Relaxed crystal structures

MnMo2N3 (P63/mmc), relaxed in r2SCAN:
{"group": "P6_3/mmc", "cell": {"a": 2.889, "c": 16.671}, "sites": [["Mn", "2a", 0, 0, 0], ["Mo", "4e", 0, 0, 0.1653], ["N", "2c", "1/3", "2/3", 0.25], ["N", "4f", "1/3", "2/3", 0.0881]]}

Mo2MnB3 (Cmcm), relaxed in r2SCAN:
{"group": "Cmcm", "cell": {"a": 3.133, "b": 8.281, "c": 9.09}, "sites": [["Mn", "4c", 0, 0.1419, 0.25], ["Mo", "8f", 0, 0.1437, 0.5865], ["B", "4c", 0, 0.4448, 0.25], ["B", "8f", 0, 0.4354, 0.5851]]}

Cr2MnB3 (Cmcm), relaxed in r2SCAN:
{"group": "Cmcm", "cell": {"a": 2.95, "b": 7.754, "c": 8.741}, "sites": [["Mn", "4c", 0, 0.1429, 0.25], ["Cr", "8f", 0, 0.1442, 0.5817], ["B", "4c", 0, 0.4316, 0.25], ["B", "8f", 0, 0.4344, 0.5836]]}

MnV2N3 (P-62m), relaxed in r2SCAN:
{"group": "P-62m", "cell": {"a": 4.736, "c": 2.627}, "sites": [["Mn", "1a", 0, 0, 0], ["V", "2c", "1/3", "2/3", 0], ["N", "3g", 0.3433, 0, 0.5]]}

MnV2N3 (P-62m), no spin, relaxed in r2SCAN:
{"group": "P-62m", "cell": {"a": 4.677, "c": 2.602}, "sites": [["Mn", "1a", 0, 0, 0], ["V", "2c", "1/3", "2/3", 0], ["N", "3g", 0.3351, 0, 0.5]]}

MnTc2N3 (P4/mmm), relaxed in r2SCAN:
{"group": "P4/mmm", "cell": {"a": 4.019, "c": 3.92}, "sites": [["Mn", "1c", 0.5, 0.5, 0], ["Tc", "2e", 0, 0.5, 0.5], ["N", "2f", 0, 0.5, 0], ["N", "1b", 0, 0, 0.5]]}

MnMo2N3 (P4/mmm), relaxed in r2SCAN:
{"group": "P4/mmm", "cell": {"a": 4.026, "c": 4.018}, "sites": [["Mn", "1c", 0.5, 0.5, 0], ["Mo", "2e", 0, 0.5, 0.5], ["N", "2f", 0, 0.5, 0], ["N", "1b", 0, 0, 0.5]]}

Tc2MnB3 (Cmcm), relaxed in r2SCAN:
{"group": "Cmcm", "cell": {"a": 3.037, "b": 8.094, "c": 9.234}, "sites": [["Mn", "4c", 0, 0.1428, 0.25], ["Tc", "8f", 0, 0.1419, 0.5935], ["B", "4c", 0, 0.4488, 0.25], ["B", "8f", 0, 0.429, 0.5819]]}

Tc2MnB3 (Cmcm), relaxed in r2SCAN:
{"group": "Cmcm", "cell": {"a": 3.036, "b": 24.851, "c": 3.011}, "sites": [["Mn", "4c", 0, 0.0442, 0.25], ["Tc", "4c", 0, 0.3869, 0.25], ["Tc", "4c", 0, 0.7102, 0.25], ["B", "4c", 0, 0.1412, 0.25], ["B", "4c", 0, 0.4787, 0.25], ["B", "4c", 0, 0.8155, 0.25]]}

MnMo2N3 (P63/mcm), relaxed in r2SCAN:
{"group": "P6_3/mcm", "cell": {"a": 5.049, "c": 10.932}, "sites": [["Mn", "4d", "1/3", "2/3", 0], ["Mo", "2b", 0, 0, 0], ["Mo", "6g", 0.6644, 0, 0.25], ["N", "12k", 0.33, 0, 0.1302]]}

Tc2MnB3 (Pnma), relaxed in r2SCAN:
{"group": "Pnma", "cell": {"a": 5.78, "b": 9.097, "c": 4.321}, "sites": [["Mn", "4c", 0.1781, 0.25, 0.1201], ["Tc", "8d", 0.1807, 0.5937, 0.1146], ["B", "4c", 0.0255, 0.25, 0.5915], ["B", "8d", 0.0369, 0.5825, 0.6159]]}
